Relaxed crystal structures

MnFe3Ga (P21/m), relaxed in r2SCAN:
{"group": "P2_1/m", "cell": {"a": 4.782, "b": 4.182, "c": 6.459, "beta": 102.34}, "sites": [["Mn", "2e", 0.0382, 0.25, 0.3657], ["Fe", "2e", 0.2468, 0.25, 0.7701], ["Fe", "2e", 0.6342, 0.25, 0.5685], ["Fe", "2e", 0.8544, 0.25, 0.9529], ["Ga", "2e", 0.4509, 0.25, 0.1746]]}

MnFe5 (P4/mmm), relaxed in r2SCAN:
{"group": "P4/mmm", "cell": {"a": 2.873, "c": 8.707}, "sites": [["Mn", "1a", 0, 0, 0], ["Fe", "2g", 0, 0, 0.3357], ["Fe", "1d", 0.5, 0.5, 0.5], ["Fe", "2h", 0.5, 0.5, 0.1736]]}

MnFe2Co3 (P4/mmm), relaxed in OFR2:
{"group": "P4/mmm", "cell": {"a": 2.824, "c": 8.484}, "sites": [["Mn", "1a", 0, 0, 0], ["Fe", "2g", 0, 0, 0.3336], ["Co", "1d", 0.5, 0.5, 0.5], ["Co", "2h", 0.5, 0.5, 0.1738]]}

TiMnFe4 (F-43m), relaxed in r2SCAN:
{"group": "F-43m", "cell": {"a": 6.761}, "sites": [["Ti", "4a", 0, 0, 0], ["Mn", "4c", 0.25, 0.25, 0.25], ["Fe", "16e", 0.6244, 0.6244, 0.6244]]}

TiMnFe4 (P3m1), relaxed in r2SCAN:
{"group": "P3m1", "cell": {"a": 4.157, "c": 5.131}, "sites": [["Ti", "1a", 0, 0, 0], ["Fe", "1b", "1/3", "2/3", 0.1574], ["Mn", "1c", "2/3", "1/3", 0.3256], ["Fe", "1a", 0, 0, 0.506], ["Fe", "1b", "1/3", "2/3", 0.6475], ["Fe", "1c", "2/3", "1/3", 0.8151]]}

Mn2Fe3Ga3 (Cm), relaxed in r2SCAN:
{"group": "Cm", "cell": {"a": 8.538, "b": 3.571, "c": 7.73, "beta": 116.91}, "sites": [["Mn", "2a", 0, 0, 0], ["Mn", "2a", 0.2561, 0, 0.8729], ["Fe", "2a", 0.2594, 0, 0.3765], ["Fe", "2a", 0.7562, 0, 0.1377], ["Fe", "2a", 0.7623, 0, 0.6158], ["Ga", "2a", 0.0139, 0, 0.5032], ["Ga", "2a", 0.5058, 0, 0.246], ["Ga", "2a", 0.5108, 0, 0.7591]]}
